Relaxed structures from a DFT study of Ga(acac)3 adsorbed on α-cristobalite SiO2(101) with 4.9 single silanols per nm²

They can include metastable forms and reference structures, such as a clean host or a free molecule. Learned potentials proposed many of the starting structures, and made any amorphous part.

A slab (C15GaH37O70Si32), relaxed in r2SCAN+rVV10 with the first 40 atoms held:
155
Lattice="12.8567 0 0 -2.0524 12.6918 0 0 0 32" pbc="T T F"
H 7.08 2.814 5
H 3.353 5.987 5
H -0.375 9.16 5
H 8.755 12.333 5
H 1.73 0.184 5.474
H 10.859 3.357 5.474
H 7.132 6.53 5.474
H 3.405 9.703 5.474
O 5.86 1.102 6.332
O 2.133 4.275 6.332
O 11.262 7.448 6.332
O 7.535 10.621 6.332
Si 6.589 2.542 6.355
Si 2.862 5.715 6.355
Si -0.866 8.888 6.355
Si 8.264 12.061 6.355
Si 2.254 0.294 6.843
O 9.267 0.518 6.773
Si 11.383 3.467 6.843
O 5.539 3.691 6.773
Si 7.656 6.64 6.843
O 1.812 6.864 6.773
Si 3.929 9.813 6.843
O 10.941 10.037 6.773
O 0 2.816 6.898
O 9.129 5.989 6.898
O 5.402 9.162 6.898
O 1.675 12.335 6.898
Si 5.232 0.017 7.345
O 2.383 1.84 7.29
Si 1.505 3.19 7.345
O 11.512 5.013 7.29
Si 10.634 6.363 7.345
O 7.785 8.186 7.29
Si 6.907 9.536 7.345
O 4.058 11.358 7.29
O 7.806 2.577 7.414
O 4.078 5.75 7.414
O 0.351 8.923 7.414
O 9.48 12.096 7.414
Si 5.379 4.891 7.844
Si 10.78 11.239 7.847
Si 9.107 1.72 7.85
O 10.408 2.677 7.863
O 6.679 5.849 7.863
Si 1.65 8.062 7.852
O 2.951 9.02 7.863
O -0.775 12.194 7.865
O 5.223 0.635 8.839
O 1.539 3.844 8.817
O 10.671 7.013 8.82
O 6.896 10.186 8.827
O 5.203 4.277 9.326
O 1.463 7.46 9.34
O 10.577 10.657 9.34
O 8.934 1.149 9.351
O 0.098 2.167 10.218
O 9.198 5.361 10.22
Si 4.585 0.432 10.31
Si 0.869 3.592 10.255
Si 9.995 6.771 10.257
O 5.434 8.571 10.274
Si 6.244 9.973 10.29
O 1.72 11.724 10.34
O -0.165 4.789 10.585
O 8.984 7.981 10.592
O 3.597 1.667 10.651
O 5.261 11.188 10.68
Si 5.684 4.546 10.845
Si 9.419 1.377 10.879
Si 1.944 7.684 10.872
Si 11.069 10.863 10.866
O 10.89 0.765 11.134
O 7.148 3.923 11.132
O 5.825 6.122 11.133
O 3.41 7.061 11.129
O -0.331 10.229 11.115
O 9.545 2.949 11.238
O 2.055 9.252 11.213
O -1.652 12.432 11.242
O 5.768 0.463 11.413
Si 12.441 1.129 11.356
O 2.01 3.617 11.395
Si 8.694 4.314 11.353
O 11.147 6.773 11.393
Si 4.955 7.464 11.359
O 7.43 9.953 11.39
Si 1.213 10.617 11.418
Si -0.383 5.911 11.734
Si 8.749 9.097 11.743
O 8.373 0.629 11.845
Si 3.36 2.807 11.784
O 4.619 3.826 11.823
O 0.887 6.906 11.828
O 10.012 10.107 11.833
Si 5.043 12.321 11.827
O -0.183 1.813 12.822
O 8.923 4.997 12.823
O 5.169 8.011 12.868
O 1.528 11.107 12.911
H 6.315 2.132 13.101
H 9.842 4.995 13.127
H 6.063 8.263 13.128
H 0.726 1.823 13.157
O 3.033 2.184 13.235
O -0.725 5.176 13.153
H 8.705 7.442 13.247
O 8.445 8.366 13.166
H -0.367 4.289 13.273
O 4.906 11.72 13.314
H -1.478 11.566 13.582
H 0.991 11.599 13.565
H 4.045 11.576 13.729
H 3.734 1.808 13.809
H 2.933 9.201 13.888
C 6.585 2.554 14.066
H 7.662 2.698 14.12
H 6.103 3.535 14.128
C -1.783 11.794 14.6
H 10.068 12.209 14.596
C 3.17 9.024 14.94
O 4.897 1.21 15.014
H 4.245 9.179 15.037
O 0.451 12.421 15.002
H 11.067 10.844 15.145
C 1.27 0.002 15.246
C 6.075 1.701 15.176
H 2.918 7.998 15.196
O 2.82 11.242 15.597
C 2.444 10.029 15.764
C 0.854 1.047 16.065
H 12.65 1.244 16.126
Ga 3.947 0.099 16.336
C 6.859 1.526 16.315
H 7.85 1.955 16.297
C 1.435 9.619 16.644
H 1.211 8.562 16.676
C 1.723 1.877 16.789
O 2.976 1.7 16.897
H 1.683 3.967 17.125
H 0.107 3.184 17.388
C 6.447 0.899 17.494
C 1.182 3.075 17.508
C 0.741 10.453 17.523
O 0.891 11.717 17.614
O 5.303 0.374 17.684
H -0.376 8.793 18.349
H -1.223 10.361 18.326
H 8.321 1.337 18.481
C -0.26 9.867 18.474
H 1.432 3.001 18.568
C 7.379 0.825 18.664
H 5.522 12.467 18.892
H 6.889 1.254 19.539
H 0.053 10.085 19.497

A slab (C15GaH37O70Si32), relaxed in r2SCAN+rVV10 with the first 40 atoms held:
155
Lattice="12.8567 0 0 -2.0524 12.6918 0 0 0 32" pbc="T T F"
H 7.08 2.814 5
H 3.353 5.987 5
H -0.375 9.16 5
H 8.755 12.333 5
H 1.73 0.184 5.474
H 10.859 3.357 5.474
H 7.132 6.53 5.474
H 3.405 9.703 5.474
O 5.86 1.102 6.332
O 2.133 4.275 6.332
O 11.262 7.448 6.332
O 7.535 10.621 6.332
Si 6.589 2.542 6.355
Si 2.862 5.715 6.355
Si -0.866 8.888 6.355
Si 8.264 12.061 6.355
Si 2.254 0.294 6.843
O 9.267 0.518 6.773
Si 11.383 3.467 6.843
O 5.539 3.691 6.773
Si 7.656 6.64 6.843
O 1.812 6.864 6.773
Si 3.929 9.813 6.843
O 10.941 10.037 6.773
O 0 2.816 6.898
O 9.129 5.989 6.898
O 5.402 9.162 6.898
O 1.675 12.335 6.898
Si 5.232 0.017 7.345
O 2.383 1.84 7.29
Si 1.505 3.19 7.345
O 11.512 5.013 7.29
Si 10.634 6.363 7.345
O 7.785 8.186 7.29
Si 6.907 9.536 7.345
O 4.058 11.358 7.29
O 7.806 2.577 7.414
O 4.078 5.75 7.414
O 0.351 8.923 7.414
O 9.48 12.096 7.414
Si 5.379 4.893 7.849
Si 9.102 1.717 7.852
O 10.408 2.669 7.866
O 6.68 5.849 7.864
Si 1.651 8.066 7.852
O 2.954 9.021 7.864
Si 10.78 11.238 7.854
O -0.774 12.193 7.863
O 5.262 0.667 8.819
O 1.54 3.8 8.839
O 10.627 7.01 8.824
O 6.936 10.192 8.814
O 8.873 1.135 9.341
O 5.193 4.319 9.347
O 1.467 7.505 9.356
O 10.599 10.665 9.355
O 5.518 8.506 10.233
O 1.76 11.691 10.228
Si 4.593 0.418 10.258
O 0.067 2.184 10.308
Si 0.88 3.584 10.293
O 9.253 5.319 10.272
Si 10.003 6.756 10.291
Si 6.285 9.932 10.259
O 3.576 1.621 10.601
O -0.102 4.826 10.598
O 5.24 11.119 10.597
O 8.98 7.945 10.678
Si 9.378 1.322 10.868
Si 5.689 4.527 10.873
Si 1.971 7.716 10.881
Si 11.074 10.879 10.89
O 10.843 0.675 11.046
O 7.154 3.901 11.117
O 3.445 7.105 11.1
O -0.305 10.274 11.137
O 9.506 2.878 11.264
O 5.817 6.088 11.263
O 2.082 9.283 11.267
O -1.676 12.444 11.272
O 5.755 0.433 11.384
Si 12.359 1.108 11.385
O 2.037 3.571 11.429
Si 8.706 4.279 11.393
O 11.209 6.794 11.368
Si 4.991 7.468 11.365
O 7.449 9.973 11.373
Si 1.24 10.656 11.367
Si 5.012 12.244 11.737
O 8.339 0.541 11.842
Si 3.382 2.733 11.767
O 4.634 3.757 11.83
Si -0.329 5.941 11.754
Si 8.752 9.104 11.796
O 10.046 10.08 11.848
O 0.943 6.936 11.852
O 9.039 4.961 12.815
O 5.194 8.149 12.832
O 1.456 11.356 12.83
O 12.406 1.722 12.885
H 2.373 11.37 13.14
H 3.199 1.046 13.214
O 3.198 2.01 13.209
H 0.314 2.239 13.152
O -0.525 5.245 13.203
H 6.059 8.017 13.248
O 8.35 8.513 13.236
O 4.648 11.516 13.154
H 4.962 10.61 13.264
H 11.435 4.941 13.388
H 11.331 8.132 13.465
H 6.38 3.251 13.563
H 8.48 4.945 13.623
H 8.906 7.959 13.827
H 7.953 2.595 14.007
C 6.963 2.848 14.394
C -1.237 8.159 14.517
H 6.68 9.99 14.487
H -0.157 8.061 14.594
H 6.477 1.942 14.748
H 11.312 9.138 14.9
O 7.689 4.968 15.15
O 9.622 7.045 15.097
C 10.897 7.098 15.28
H 5.288 9.258 15.303
C 7.091 3.873 15.474
C 6.236 9.773 15.464
O 7.114 7.633 15.89
H 6.076 10.715 15.983
C 11.594 6.237 16.123
H -0.187 6.325 16.14
C 7.189 8.874 16.187
Ga 8.391 6.282 16.467
C 6.559 3.608 16.733
C 11.013 5.186 16.843
H 6.05 2.665 16.864
O 9.761 4.971 16.941
C 8.092 9.442 17.091
H 11.672 3.2 17.175
H 8.048 10.513 17.228
H 0.091 4.415 17.422
C 11.89 4.201 17.554
C 6.6 4.484 17.823
O 7.195 5.606 17.834
O 9.173 7.464 17.815
C 9.012 8.726 17.86
H 11.64 4.202 18.616
H 10.937 9.241 18.589
C 9.893 9.444 18.837
H 9.722 10.518 18.846
H 5.406 3.155 19.044
C 5.898 4.123 19.097
H 5.161 4.895 19.324
H 9.72 9.037 19.835
H 6.622 4.125 19.914

A slab (C15GaH37O70Si32), relaxed in r2SCAN+rVV10 with the first 40 atoms held:
155
Lattice="12.8567 0 0 -2.0524 12.6918 0 0 0 32" pbc="T T F"
H 7.08 2.814 5
H 3.353 5.987 5
H -0.375 9.16 5
H 8.755 12.333 5
H 1.73 0.184 5.474
H 10.859 3.357 5.474
H 7.132 6.53 5.474
H 3.405 9.703 5.474
O 5.86 1.102 6.332
O 2.133 4.275 6.332
O 11.262 7.448 6.332
O 7.535 10.621 6.332
Si 6.589 2.542 6.355
Si 2.862 5.715 6.355
Si -0.866 8.888 6.355
Si 8.264 12.061 6.355
Si 2.254 0.294 6.843
O 9.267 0.518 6.773
Si 11.383 3.467 6.843
O 5.539 3.691 6.773
Si 7.656 6.64 6.843
O 1.812 6.864 6.773
Si 3.929 9.813 6.843
O 10.941 10.037 6.773
O 0 2.816 6.898
O 9.129 5.989 6.898
O 5.402 9.162 6.898
O 1.675 12.335 6.898
Si 5.232 0.017 7.345
O 2.383 1.84 7.29
Si 1.505 3.19 7.345
O 11.512 5.013 7.29
Si 10.634 6.363 7.345
O 7.785 8.186 7.29
Si 6.907 9.536 7.345
O 4.058 11.358 7.29
O 7.806 2.577 7.414
O 4.078 5.75 7.414
O 0.351 8.923 7.414
O 9.48 12.096 7.414
Si 5.377 4.895 7.85
Si 1.648 8.066 7.846
Si 9.104 1.719 7.857
O 10.409 2.671 7.865
O 6.684 5.843 7.865
O 2.953 9.018 7.865
Si 10.781 11.237 7.852
O -0.775 12.195 7.863
O 5.267 0.653 8.827
O 1.509 3.806 8.839
O 10.665 6.978 8.835
O 6.953 10.189 8.817
O 1.426 7.491 9.336
O 10.607 10.648 9.346
O 8.897 1.166 9.362
O 5.159 4.349 9.354
O 5.553 8.438 10.148
O 1.776 11.642 10.214
Si 4.609 0.368 10.266
O 0.083 2.14 10.296
Si 0.871 3.555 10.299
O 9.264 5.286 10.286
Si 10.043 6.709 10.295
Si 6.303 9.872 10.255
O 3.585 1.56 10.628
O 5.251 11.042 10.623
O -0.134 4.761 10.671
O 9.008 7.893 10.65
Si 1.979 7.675 10.843
Si 9.376 1.316 10.903
Si 5.668 4.511 10.88
Si 11.091 10.841 10.88
O 7.139 3.879 11.045
O 3.453 7.041 10.973
O 10.849 0.691 11.098
O -0.286 10.239 11.121
O 5.798 6.058 11.349
Si 4.977 7.455 11.307
O 2.106 9.233 11.253
O -1.67 12.404 11.27
O 5.766 0.357 11.396
Si 12.386 1.078 11.394
O 9.475 2.862 11.368
O 2.051 3.553 11.406
Si 8.67 4.26 11.396
O 11.214 6.74 11.406
O 7.469 9.89 11.373
Si 1.262 10.606 11.357
O 8.347 0.481 11.836
Si 3.372 2.697 11.761
O 4.636 3.703 11.827
Si -0.308 5.915 11.802
O 0.972 6.898 11.837
Si 8.786 9.033 11.777
O 10.054 10.042 11.826
Si 5.024 12.171 11.761
O 5.134 8.3 12.678
O 1.491 11.289 12.824
O 12.495 1.699 12.89
O 8.867 4.89 12.884
H 8.634 5.814 13.044
H 0.516 1.945 13.206
O 3.097 2.003 13.208
O 8.567 8.277 13.191
H 2.401 11.264 13.154
H 7.726 11.429 13.239
O 4.688 11.467 13.187
H 3.329 1.071 13.294
O -0.432 5.302 13.297
H 5.02 10.572 13.346
H 5.572 7.895 13.447
H 11.639 4.779 13.478
H 7.961 8.684 13.838
H 6.514 4.585 13.922
H 1.842 8.652 14.198
C 8.128 11.494 14.249
H 9.074 10.943 14.256
H 4.96 3.925 14.505
H 8.332 12.536 14.486
C 5.759 4.634 14.707
H 3.201 5.526 14.742
H 1.381 7.019 14.715
C 5.268 6.032 14.866
C 3.91 6.322 14.924
O 6.187 6.946 14.933
O 6.753 9.688 14.916
C 1.955 7.902 14.986
C 3.411 7.617 15.161
C 7.195 10.861 15.228
O 4.131 8.606 15.52
H 6.271 4.357 15.635
H 1.563 8.348 15.902
H 10.025 6.859 16.173
Ga 5.948 8.44 16.234
C 6.87 11.545 16.395
H 7.265 12.544 16.506
O 7.806 8.17 16.788
C 9.732 6.908 17.224
C 8.247 7.087 17.295
C 6.068 11.046 17.427
O 5.572 9.876 17.467
O 5.347 7.172 17.602
H 10.221 7.788 17.647
H 10.073 6.013 17.738
C 7.447 6.107 17.893
C 6.061 6.216 18.05
H 4.551 4.729 18.131
H 7.935 5.234 18.301
H 8.219 0.219 18.518
C 5.745 11.912 18.606
H 4.661 11.978 18.709
C 5.308 5.155 18.794
H 5.956 4.364 19.166
H 6.122 11.434 19.512
H 4.774 5.613 19.628

The free adsorbate (C15GaH21O6), relaxed in r2SCAN+rVV10:
43
C15GaH21O6
Ga 0.059 0.088 0.009
C 1.589 -3.66 -1.269
C 0.8 -2.674 -0.458
O 0.998 -1.454 -0.754
C -0.07 -3.136 0.536
C -0.838 -2.311 1.365
C -1.715 -2.927 2.416
O -0.863 -1.041 1.32
H 2.65 -3.415 -1.197
H 1.428 -4.688 -0.952
H 1.31 -3.555 -2.319
H -0.142 -4.204 0.684
H -2.745 -2.606 2.252
H -1.416 -2.544 3.394
H -1.666 -4.013 2.42
C 2.558 2.517 -2.406
C 2.095 1.746 -1.205
O 0.943 1.22 -1.316
C 2.922 1.657 -0.08
C 2.586 0.984 1.1
C 3.548 0.978 2.251
O 1.5 0.354 1.304
H 3.537 2.969 -2.263
H 1.826 3.293 -2.635
H 2.588 1.845 -3.266
H 3.88 2.154 -0.119
H 3.798 -0.055 2.501
H 3.056 1.406 3.126
H 4.46 1.532 2.038
C -3.478 -0.139 -2.325
C -2.51 0.37 -1.297
O -1.387 -0.224 -1.278
C -2.882 1.428 -0.461
C -2.052 2.003 0.507
C -2.556 3.156 1.326
O -0.865 1.633 0.773
H -3.029 -0.035 -3.315
H -3.643 -1.205 -2.162
H -4.43 0.386 -2.302
H -3.872 1.842 -0.585
H -2.55 2.867 2.379
H -1.866 3.995 1.224
H -3.558 3.467 1.04
